Relaxed structures: NaReF6

Films of NaReF6 were cut with (001) or (110) faces. Each has the bulk's composition, and bare surfaces. The in-plane lattice was held at the bulk's, and all atoms relaxed.

The (110) surface of NaReF6 (Fm-3m), 8.9 Å film, spin-polarized, relaxed in r2SCAN:
24
Lattice="5.8718 0 0 0 8.304 0 0 0 21.5945" pbc="T T F"
F 1.596 0 6.533
F 4.275 0 6.533
Re 2.936 0 7.802
F 2.936 1.938 7.79
F 2.936 6.366 7.79
Na 2.936 4.152 7.969
F 1.632 0 9.172
F 4.24 0 9.172
F 1.294 4.152 9.404
F 4.577 4.152 9.404
Na 0 0 10.797
F 0 2.274 10.797
Re 0 4.152 10.797
F 0 6.03 10.797
F 1.294 4.152 12.19
F 4.577 4.152 12.19
F 1.632 0 12.422
F 4.24 0 12.422
Na 2.936 4.152 13.625
Re 2.936 0 13.793
F 2.936 1.938 13.805
F 2.936 6.366 13.805
F 1.596 0 15.061
F 4.275 0 15.061

The (110) surface of NaReF6 (Fm-3m), 8.9 Å film, spin-polarized, relaxed in PBEsol:
24
Lattice="5.921 0 0 0 8.3735 0 0 0 21.5945" pbc="T T F"
F 1.627 0 6.469
F 4.294 0 6.469
Re 2.96 0 7.749
F 2.96 1.928 7.738
F 2.96 6.446 7.738
Na 2.96 4.187 7.999
F 1.651 0 9.112
F 4.27 0 9.112
F 1.325 4.187 9.428
F 4.596 4.187 9.428
Na 0 0 10.797
F 0 2.293 10.797
Re 0 4.187 10.797
F 0 6.08 10.797
F 1.325 4.187 12.166
F 4.596 4.187 12.166
F 1.651 0 12.482
F 4.27 0 12.482
Na 2.96 4.187 13.596
Re 2.96 0 13.845
F 2.96 1.928 13.856
F 2.96 6.446 13.856
F 1.627 0 15.125
F 4.294 0 15.125
